Relaxed structures: P-62m Pd2Si(10-10) on Fm-3m PaN(110)

3 cells of Pd2Si(10-10) on 4 of PaN(110), with [0001] along [1-10]; the film is strained by +1.8% and −0.1% in the plane and −1.0% along its normal. The learned potential PET-MAD placed the film on the substrate, for up to three pairs of terminations. DFT then relaxed up to 6 Å on each side of the interface, with the rest of the substrate held and the rest of the film rigid, and the same atoms of each slab alone.

The interface (28 N, 28 Pa, 54 Pd and 27 Si atoms), relaxed in r2SCAN+rVV10:
137
Lattice="3.4898 0 0 0 19.7414 0 0 0 40.96" pbc="T T F"
Pa 0.007 4.901 6.766
Pa 0.007 9.837 6.766
Pa 0.007 14.772 6.766
Pa 0.007 19.707 6.766
N 0.005 2.543 6.893
N 0.005 7.479 6.893
N 0.005 12.414 6.893
N 0.005 17.349 6.893
Pa 1.752 2.454 8.331
N 1.743 4.929 8.303
Pa 1.752 7.39 8.331
N 1.743 9.864 8.303
Pa 1.752 12.325 8.331
N 1.743 14.8 8.303
Pa 1.752 17.261 8.331
N 1.743 19.735 8.303
Pa 0.009 0.001 10.13
Pa 0.009 4.936 10.13
Pa 0.009 9.872 10.13
Pa 0.009 14.807 10.13
N 0.001 2.484 10.211
N 0.001 7.419 10.211
N 0.001 12.354 10.211
N 0.001 17.29 10.211
N 1.745 0 11.885
Pa 1.745 2.468 11.885
N 1.745 4.935 11.885
Pa 1.745 7.403 11.885
N 1.745 9.871 11.885
Pa 1.745 12.338 11.885
N 1.745 14.806 11.885
Pa 1.745 17.274 11.885
N 3.484 2.464 13.573
N 0.018 12.345 13.641
N 3.486 17.268 13.582
Pa 3.486 19.734 13.623
Pa 3.486 4.936 13.663
N 3.489 7.39 13.677
Pa 0.005 9.872 13.654
Pa 0.005 14.805 13.657
Pa 1.734 2.41 15.311
Pa 1.738 17.292 15.327
N 1.733 4.888 15.45
Pa 1.777 12.394 15.404
Pa 1.743 7.373 15.472
N 1.749 9.893 15.525
N 1.745 14.842 15.543
N 1.737 19.714 15.5
N 3.478 17.318 16.745
N 3.476 2.331 16.788
N 0.002 7.778 16.778
N 0.078 12.238 16.859
Pa 3.467 4.602 17.224
Pa 0 9.975 17.249
Pa 3.485 15.008 17.235
Pa 3.472 19.72 17.175
Pd 1.552 12.768 18.776
Pd 1.693 6.298 18.87
Pd 1.696 19.304 19.288
Si 1.696 16.799 19.375
Si 1.704 3.803 19.48
Si 1.694 10.37 19.572
Pd 3.432 1.827 19.762
Pd 3.429 8.346 19.822
Pd 3.375 14.65 19.962
Pd 3.428 17.847 20.815
Pd 3.43 5.108 20.865
Pd 3.407 11.573 20.886
Si 1.681 7.015 21.204
Si 1.641 13.46 21.183
Si 1.671 0.613 21.39
Pd 1.681 2.964 21.706
Pd 1.678 9.407 21.721
Pd 1.664 15.885 21.691
Si 3.424 3.81 23.146
Pd 1.679 5.51 23.092
Si 3.42 10.321 23.145
Pd 1.673 12.034 23.09
Si 3.416 16.872 23.103
Pd 1.676 18.634 23.051
Pd 3.421 1.163 23.195
Pd 3.423 7.705 23.206
Pd 3.417 14.243 23.224
Pd 1.675 2.873 24.577
Pd 1.675 9.454 24.577
Pd 1.675 16.034 24.577
Si 1.673 0.469 24.955
Si 1.673 7.05 24.955
Si 1.673 13.63 24.955
Pd 3.42 5.029 25.303
Pd 3.42 11.61 25.303
Pd 3.42 18.19 25.303
Pd 3.421 1.74 26.468
Pd 3.421 8.321 26.468
Pd 3.421 14.901 26.468
Si 1.674 3.758 26.815
Si 1.674 10.339 26.815
Si 1.674 16.919 26.815
Pd 1.677 6.166 27.192
Pd 1.677 12.747 27.192
Pd 1.677 19.327 27.192
Si 3.422 0.461 28.657
Pd 1.676 2.195 28.657
Pd 3.42 4.427 28.656
Si 3.422 7.041 28.657
Pd 1.676 8.775 28.657
Pd 3.42 11.008 28.656
Si 3.422 13.622 28.657
Pd 1.676 15.356 28.657
Pd 3.42 17.588 28.656
Pd 1.675 6.163 30.122
Pd 1.675 12.743 30.122
Pd 1.675 19.324 30.122
Si 1.675 3.736 30.477
Si 1.675 10.317 30.477
Si 1.675 16.898 30.477
Pd 3.42 1.736 30.817
Pd 3.42 8.316 30.817
Pd 3.42 14.897 30.817
Pd 3.42 4.927 31.929
Pd 3.42 11.507 31.929
Pd 3.42 18.088 31.929
Si 1.674 0.366 32.374
Si 1.674 6.947 32.374
Si 1.674 13.527 32.374
Pd 1.675 2.821 32.72
Pd 1.675 9.402 32.72
Pd 1.675 15.982 32.72
Pd 3.419 1.02 33.865
Pd 3.419 7.6 33.865
Pd 3.419 14.181 33.865
Si 3.421 3.639 34.125
Si 3.421 10.22 34.125
Si 3.421 16.8 34.125
Pd 1.675 5.289 34.164
Pd 1.675 11.87 34.164
Pd 1.675 18.45 34.164

The strained slab of P-62m Pd2Si(10-10) alone (54 Pd and 27 Si atoms), relaxed in r2SCAN+rVV10:
81
Lattice="3.4898 0 0 0 19.7414 0 0 0 28.8" pbc="T T F"
Pd 1.676 6.24 6.906
Pd 1.674 12.819 6.907
Pd 1.677 19.4 6.907
Si 1.679 3.832 7.24
Si 1.678 10.412 7.24
Si 1.678 16.992 7.241
Pd 3.422 2.089 7.386
Pd 3.42 8.671 7.385
Pd 3.419 15.248 7.388
Pd 3.422 4.957 8.677
Pd 3.421 11.535 8.676
Pd 3.423 18.117 8.677
Si 1.693 0.459 9.032
Si 1.702 7.039 9.032
Si 1.71 13.62 9.032
Pd 1.679 2.819 9.454
Pd 1.678 9.398 9.455
Pd 1.678 15.979 9.455
Pd 3.425 1.105 10.88
Si 3.425 3.728 10.883
Pd 1.68 5.466 10.867
Pd 3.426 7.685 10.882
Si 3.424 10.309 10.883
Pd 1.68 12.047 10.866
Pd 3.426 14.265 10.882
Si 3.425 16.89 10.883
Pd 1.68 18.628 10.867
Pd 1.681 2.841 12.333
Pd 1.681 9.421 12.333
Pd 1.681 16.002 12.333
Si 1.679 0.437 12.711
Si 1.679 7.017 12.711
Si 1.679 13.598 12.711
Pd 3.426 4.997 13.059
Pd 3.426 11.577 13.059
Pd 3.426 18.158 13.059
Pd 3.426 1.708 14.223
Pd 3.426 8.289 14.223
Pd 3.426 14.869 14.223
Si 1.679 3.726 14.571
Si 1.679 10.306 14.571
Si 1.679 16.887 14.571
Pd 1.682 6.134 14.948
Pd 1.682 12.714 14.948
Pd 1.682 19.295 14.948
Si 3.427 0.428 16.413
Pd 1.681 2.163 16.413
Pd 3.426 4.395 16.412
Si 3.427 7.009 16.413
Pd 1.681 8.743 16.413
Pd 3.426 10.975 16.412
Si 3.427 13.589 16.413
Pd 1.681 15.323 16.413
Pd 3.426 17.556 16.412
Pd 1.68 6.13 17.878
Pd 1.68 12.711 17.878
Pd 1.68 19.291 17.878
Si 1.681 3.704 18.232
Si 1.681 10.285 18.232
Si 1.681 16.865 18.232
Pd 3.425 1.704 18.572
Pd 3.425 8.284 18.572
Pd 3.425 14.864 18.572
Pd 3.425 4.894 19.685
Pd 3.425 11.475 19.685
Pd 3.425 18.055 19.685
Si 1.679 0.334 20.129
Si 1.679 6.914 20.129
Si 1.679 13.495 20.129
Pd 1.68 2.789 20.476
Pd 1.68 9.369 20.476
Pd 1.68 15.95 20.476
Pd 3.424 0.987 21.62
Pd 3.424 7.568 21.62
Pd 3.424 14.148 21.62
Si 3.427 3.607 21.881
Pd 1.68 5.257 21.919
Si 3.427 10.187 21.881
Pd 1.68 11.838 21.919
Si 3.427 16.768 21.881
Pd 1.68 18.418 21.919

The strained slab of P-62m Pd2Si(10-10) alone (54 Pd and 27 Si atoms), relaxed in r2SCAN+rVV10:
81
Lattice="3.4898 0 0 0 19.7414 0 0 0 28.8" pbc="T T F"
Pd 3.467 0.383 6.899
Pd 3.467 6.963 6.9
Pd 3.467 13.545 6.897
Si 1.722 1.997 7.163
Si 1.722 8.577 7.165
Si 1.722 15.159 7.162
Pd 1.722 4.4 7.372
Pd 1.722 10.98 7.372
Pd 1.722 17.562 7.371
Si 3.467 5.241 8.794
Si 3.467 11.822 8.792
Si 3.467 18.402 8.793
Pd 3.467 2.655 8.859
Pd 3.467 9.236 8.861
Pd 3.467 15.816 8.858
Pd 1.722 0.365 9.011
Pd 1.722 6.946 9.013
Pd 1.722 13.526 9.009
Pd 1.722 4.319 10.304
Pd 1.722 10.902 10.305
Pd 1.722 17.48 10.304
Si 1.723 1.953 10.756
Si 1.723 8.535 10.756
Si 1.723 15.113 10.755
Pd 3.468 6.357 11.138
Pd 3.467 12.943 11.135
Pd 3.467 19.52 11.137
Pd 3.468 3.188 12.213
Pd 3.468 9.768 12.213
Pd 3.468 16.349 12.213
Si 1.721 5.206 12.56
Si 1.721 11.786 12.56
Si 1.721 18.367 12.56
Pd 1.724 1.033 12.937
Pd 1.724 7.613 12.937
Pd 1.724 14.194 12.937
Si 3.469 1.908 14.402
Pd 1.723 3.642 14.402
Pd 3.468 5.874 14.401
Si 3.469 8.489 14.402
Pd 1.723 10.223 14.402
Pd 3.468 12.455 14.401
Si 3.469 15.069 14.402
Pd 1.723 16.803 14.402
Pd 3.468 19.035 14.401
Pd 1.722 1.03 15.866
Pd 1.722 7.611 15.866
Pd 1.722 14.191 15.866
Si 1.721 5.207 16.244
Si 1.721 11.787 16.244
Si 1.721 18.367 16.244
Pd 3.467 3.186 16.591
Pd 3.467 9.767 16.591
Pd 3.467 16.347 16.591
Pd 3.467 6.403 17.671
Pd 3.467 12.983 17.671
Pd 3.467 19.564 17.671
Si 1.726 1.952 18.061
Si 1.726 8.532 18.061
Si 1.726 15.113 18.061
Pd 1.722 4.329 18.479
Pd 1.722 10.909 18.479
Pd 1.722 17.49 18.479
Pd 1.721 0.335 19.795
Pd 1.721 6.916 19.795
Pd 1.721 13.496 19.795
Pd 3.466 2.658 19.946
Pd 3.466 9.238 19.946
Pd 3.466 15.819 19.946
Si 3.466 5.211 20.005
Si 3.466 11.791 20.005
Si 3.466 18.372 20.005
Pd 1.721 4.393 21.443
Pd 1.721 10.973 21.443
Pd 1.721 17.554 21.443
Si 1.72 1.971 21.645
Si 1.72 8.551 21.645
Si 1.72 15.132 21.645
Pd 3.464 0.354 21.907
Pd 3.464 6.934 21.907
Pd 3.464 13.515 21.907

The interface (28 N, 28 Pa, 54 Pd and 27 Si atoms), relaxed in r2SCAN+rVV10:
137
Lattice="3.4898 0 0 0 19.7414 0 0 0 40.96" pbc="T T F"
Pa 0.007 4.901 6.642
Pa 0.007 9.837 6.642
Pa 0.007 14.772 6.642
Pa 0.007 19.707 6.642
N 0.005 2.543 6.769
N 0.005 7.479 6.769
N 0.005 12.414 6.769
N 0.005 17.349 6.769
Pa 1.752 2.454 8.207
N 1.743 4.929 8.179
Pa 1.752 7.39 8.207
N 1.743 9.864 8.179
Pa 1.752 12.325 8.207
N 1.743 14.8 8.179
Pa 1.752 17.261 8.207
N 1.743 19.735 8.179
Pa 0.009 0.001 10.006
Pa 0.009 4.936 10.006
Pa 0.009 9.872 10.006
Pa 0.009 14.807 10.006
N 0.001 2.484 10.088
N 0.001 7.419 10.088
N 0.001 12.354 10.088
N 0.001 17.29 10.088
N 1.745 0 11.761
Pa 1.745 2.468 11.761
N 1.745 4.935 11.761
Pa 1.745 7.403 11.761
N 1.745 9.871 11.761
Pa 1.745 12.338 11.761
N 1.745 14.806 11.761
Pa 1.745 17.274 11.761
N 3.489 7.391 13.436
Pa 3.489 4.91 13.513
Pa 0 9.866 13.496
N 3.489 12.325 13.454
Pa 3.489 14.783 13.508
N 3.489 17.25 13.512
Pa 3.489 0 13.582
N 3.489 2.445 13.578
Pa 1.744 7.439 15.158
Pa 1.744 12.247 15.201
N 1.744 4.933 15.343
N 1.743 14.747 15.29
Pa 1.744 17.209 15.282
Pa 1.744 2.493 15.397
N 1.744 9.853 15.391
N 1.744 19.662 15.425
N 3.488 7.476 16.607
N 3.488 2.939 16.746
N 3.489 12.151 16.688
N 3.488 17.381 16.749
Pa 3.489 5.218 17.041
Pa 3.487 14.5 16.962
Pa 3.489 9.793 17.09
Pa 3.488 19.597 17.159
Pd 3.485 16.655 18.968
Pd 3.485 3.124 19.058
Si 1.741 1.444 19.167
Si 1.74 8.119 19.223
Si 1.741 14.864 19.221
Pd 1.74 5.447 19.399
Pd 1.74 12.203 19.523
Pd 1.74 18.745 19.601
Pd 3.484 9.891 19.751
Pd 3.485 7.189 20.588
Pd 3.485 0.79 20.739
Pd 3.485 14.133 20.66
Si 3.485 4.733 21.03
Si 3.484 11.79 21.132
Si 3.485 18.064 21.127
Pd 1.74 2.952 21.305
Pd 1.74 16.265 21.298
Pd 1.739 9.054 21.745
Pd 1.74 6.022 22.503
Pd 1.74 12.912 22.603
Pd 1.74 19.305 22.587
Si 3.483 1.59 22.969
Si 3.484 8.075 22.976
Si 3.484 14.799 22.976
Pd 3.484 10.662 23.238
Pd 3.485 3.951 23.322
Pd 3.485 17.15 23.339
Pd 3.484 0.009 24.779
Pd 1.739 2.241 24.777
Si 1.74 4.855 24.778
Pd 3.484 6.589 24.779
Pd 1.739 8.822 24.777
Si 1.74 11.436 24.778
Pd 3.484 13.17 24.779
Pd 1.739 15.402 24.777
Si 1.74 18.016 24.778
Pd 3.484 3.977 26.242
Pd 3.484 10.558 26.242
Pd 3.484 17.138 26.242
Si 3.482 1.573 26.62
Si 3.482 8.154 26.62
Si 3.482 14.734 26.62
Pd 1.739 6.133 26.968
Pd 1.739 12.714 26.968
Pd 1.739 19.294 26.968
Pd 1.739 2.845 28.133
Pd 1.739 9.425 28.133
Pd 1.739 16.006 28.133
Si 3.482 4.863 28.48
Si 3.482 11.443 28.48
Si 3.482 18.023 28.48
Pd 3.485 0.69 28.857
Pd 3.485 7.27 28.857
Pd 3.485 13.851 28.857
Si 1.74 1.584 30.285
Pd 1.739 5.514 30.271
Si 1.74 8.165 30.285
Pd 1.739 12.095 30.271
Si 1.74 14.745 30.285
Pd 1.739 18.675 30.271
Pd 3.484 3.32 30.353
Pd 3.484 9.901 30.353
Pd 3.484 16.481 30.353
Pd 3.483 0.643 31.696
Pd 3.483 7.224 31.696
Pd 3.483 13.804 31.696
Si 3.486 4.859 32.218
Si 3.486 11.439 32.218
Si 3.486 18.02 32.218
Pd 1.737 2.726 32.526
Pd 1.737 9.307 32.526
Pd 1.737 15.887 32.526
Pd 1.741 6.244 33.64
Pd 1.741 12.824 33.64
Pd 1.741 19.405 33.64
Si 3.483 1.556 33.913
Si 3.483 8.137 33.913
Si 3.483 14.717 33.913
Pd 3.481 3.945 34.32
Pd 3.481 10.526 34.32
Pd 3.481 17.106 34.32

The strained slab of P-62m Pd2Si(10-10) alone (54 Pd and 27 Si atoms), relaxed in r2SCAN+rVV10:
81
Lattice="3.4898 0 0 0 19.7414 0 0 0 28.8" pbc="T T F"
Pd 3.477 3.042 6.838
Pd 3.477 9.624 6.84
Pd 3.477 16.203 6.837
Si 1.733 1.378 6.927
Si 1.733 7.96 6.927
Si 1.733 14.54 6.926
Pd 1.733 5.386 7.182
Pd 1.733 11.968 7.182
Pd 1.733 18.547 7.182
Pd 3.478 0.599 8.324
Pd 3.478 7.179 8.323
Pd 3.478 13.761 8.324
Si 3.478 4.7 8.65
Si 3.478 11.282 8.652
Si 3.478 17.861 8.651
Pd 1.733 2.692 9.081
Pd 1.733 9.269 9.084
Pd 1.733 15.854 9.08
Pd 1.733 6.054 10.206
Pd 1.733 12.634 10.206
Pd 1.733 19.214 10.206
Si 3.477 1.508 10.564
Si 3.477 8.088 10.564
Si 3.477 14.67 10.564
Pd 3.478 3.922 10.914
Pd 3.478 10.502 10.914
Pd 3.478 17.082 10.915
Pd 1.732 2.188 12.379
Si 1.733 4.803 12.38
Pd 3.478 6.537 12.381
Pd 1.732 8.769 12.379
Si 1.733 11.383 12.38
Pd 3.478 13.117 12.381
Pd 1.732 15.349 12.379
Si 1.733 17.964 12.38
Pd 3.478 19.698 12.381
Pd 3.477 3.925 13.844
Pd 3.477 10.505 13.844
Pd 3.477 17.086 13.844
Si 3.475 1.521 14.222
Si 3.475 8.101 14.222
Si 3.475 14.682 14.222
Pd 1.732 6.081 14.57
Pd 1.732 12.661 14.57
Pd 1.732 19.242 14.57
Pd 1.732 2.792 15.735
Pd 1.732 9.373 15.735
Pd 1.732 15.953 15.735
Si 3.475 4.81 16.082
Si 3.475 11.39 16.082
Si 3.475 17.971 16.082
Pd 3.479 0.637 16.459
Pd 3.479 7.218 16.459
Pd 3.479 13.798 16.459
Si 1.733 1.532 17.887
Pd 1.732 5.462 17.873
Si 1.733 8.112 17.887
Pd 1.732 12.042 17.873
Si 1.733 14.693 17.887
Pd 1.732 18.623 17.873
Pd 3.478 3.268 17.955
Pd 3.478 9.848 17.955
Pd 3.478 16.428 17.955
Pd 3.477 0.591 19.298
Pd 3.477 7.171 19.298
Pd 3.477 13.752 19.298
Si 3.479 4.806 19.82
Si 3.479 11.387 19.82
Si 3.479 17.967 19.82
Pd 1.73 2.674 20.128
Pd 1.73 9.254 20.128
Pd 1.73 15.835 20.128
Pd 1.734 6.191 21.242
Pd 1.734 12.772 21.242
Pd 1.734 19.352 21.242
Si 3.476 1.504 21.516
Si 3.476 8.084 21.516
Si 3.476 14.664 21.516
Pd 3.475 3.893 21.923
Pd 3.475 10.473 21.923
Pd 3.475 17.054 21.923
